Relaxed structures: P63/mmc Ti(0001) on P63mc MgTe(10-10)

9 cells of Ti(0001) on 2 of MgTe(10-10), with [2-1-10] along [1-21-3]; the film is strained by +3.6% and −2.3% in the plane and −0.6% along its normal. The learned potential PET-MAD placed the film on the substrate, for up to three pairs of terminations. DFT then relaxed up to 6 Å on each side of the interface, with the rest of the substrate held and the rest of the film rigid, and the same atoms of each slab alone.

The interface (Mg20Te20Ti45), relaxed in r2SCAN+rVV10:
85
Lattice="4.5544 7.4361 0 -4.5544 7.4361 0 0 0 43.2" pbc="T T F"
Te -0.002 4.424 7.377
Te -0.002 11.861 7.377
Mg 0.001 6.939 8.237
Mg 0.001 14.375 8.237
Mg -2.278 3.749 8.8
Mg 2.276 3.749 8.8
Te -2.275 8.317 8.934
Te 2.28 8.317 8.934
Te -2.277 4.636 11.504
Te 2.277 4.636 11.504
Mg -2.279 7.42 11.596
Mg 2.276 7.42 11.596
Te 0 0.947 12.85
Mg 0 3.738 12.85
Te 0 8.383 12.85
Mg 0 11.174 12.85
Mg 0 0.02 15.479
Te 0 4.665 15.479
Mg 0 7.456 15.479
Te 0 12.101 15.479
Mg -2.277 3.738 16.794
Mg 2.277 3.738 16.794
Te -2.277 8.383 16.794
Te 2.277 8.383 16.794
Te -2.277 4.665 19.423
Te 2.277 4.665 19.423
Mg -2.277 7.456 19.423
Mg 2.277 7.456 19.423
Mg 0 3.392 20.17
Mg 0 10.997 20.535
Te 0 0.832 20.822
Te 0 8.249 20.772
Te 0.008 12.466 22.798
Mg 0.009 7.631 23.469
Mg 0.009 14.51 24.702
Te 0.008 5.137 24.795
Te -2.16 8.781 24.806
Te 2.177 8.781 24.805
Mg -1.696 11.655 24.789
Mg 1.713 11.654 24.789
Ti 0.009 2.675 26.727
Ti 0.009 7.64 26.799
Ti -1.587 5.109 27.205
Ti 1.603 5.11 27.205
Ti -3.127 7.546 27.185
Ti 3.143 7.544 27.185
Ti -1.512 10.166 27.232
Ti 1.53 10.166 27.232
Ti 0.008 12.562 27.162
Ti -1.418 6.947 29.238
Ti 1.436 6.947 29.24
Ti -3.142 9.406 29.228
Ti 3.161 9.406 29.228
Ti 0.009 4.331 29.266
Ti 0.009 9.294 29.31
Ti -1.461 11.883 29.408
Ti 1.48 11.883 29.409
Ti 0.01 14.266 29.423
Ti 0.011 2.649 31.621
Ti -1.507 5.128 31.621
Ti 1.529 5.128 31.621
Ti -3.025 7.607 31.621
Ti 0.011 7.607 31.621
Ti 3.047 7.607 31.621
Ti -1.507 10.085 31.621
Ti 1.529 10.085 31.621
Ti 0.011 12.564 31.621
Ti 0.003 4.408 33.963
Ti -1.515 6.887 33.963
Ti 1.521 6.887 33.963
Ti -3.033 9.366 33.963
Ti 0.003 9.366 33.963
Ti 3.039 9.366 33.963
Ti -1.515 11.844 33.963
Ti 1.521 11.844 33.963
Ti 0.003 14.323 33.963
Ti 0.003 2.674 36.121
Ti -1.515 5.153 36.121
Ti 1.522 5.153 36.121
Ti -3.033 7.632 36.121
Ti 0.003 7.632 36.121
Ti 3.04 7.632 36.121
Ti -1.515 10.11 36.121
Ti 1.521 10.11 36.121
Ti 0.003 12.589 36.121

The strained slab of P63/mmc Ti(0001) alone (Ti45), relaxed in r2SCAN+rVV10:
45
Lattice="4.5544 7.4361 0 -4.5544 7.4361 0 0 0 22.4" pbc="T T F"
Ti 0.019 2.807 6.73
Ti -1.501 5.287 6.733
Ti 1.54 5.286 6.735
Ti -3.014 7.764 6.734
Ti 0.02 7.764 6.73
Ti 3.053 7.766 6.732
Ti -1.498 10.244 6.732
Ti 1.537 10.244 6.734
Ti 0.019 12.722 6.727
Ti 0.019 4.563 8.861
Ti -1.495 7.043 8.866
Ti 1.536 7.045 8.866
Ti -3.018 9.524 8.864
Ti 0.019 9.52 8.863
Ti 3.058 9.523 8.864
Ti -1.494 12.002 8.865
Ti 1.535 12.004 8.864
Ti 0.018 14.479 8.861
Ti 0.025 2.775 11.202
Ti -1.493 5.254 11.202
Ti 1.544 5.254 11.202
Ti -3.011 7.733 11.202
Ti 0.026 7.733 11.202
Ti 3.062 7.733 11.202
Ti -1.493 10.212 11.202
Ti 1.544 10.211 11.202
Ti 0.025 12.69 11.202
Ti 0.017 4.535 13.544
Ti -1.501 7.013 13.544
Ti 1.536 7.013 13.544
Ti -3.019 9.492 13.544
Ti 0.017 9.492 13.544
Ti 3.054 9.492 13.544
Ti -1.501 11.971 13.544
Ti 1.536 11.971 13.544
Ti 0.017 14.449 13.544
Ti 0.018 2.801 15.702
Ti -1.5 5.279 15.702
Ti 1.536 5.279 15.702
Ti -3.019 7.758 15.702
Ti 0.018 7.758 15.702
Ti 3.054 7.758 15.702
Ti -1.501 10.237 15.702
Ti 1.536 10.237 15.702
Ti 0.018 12.715 15.702
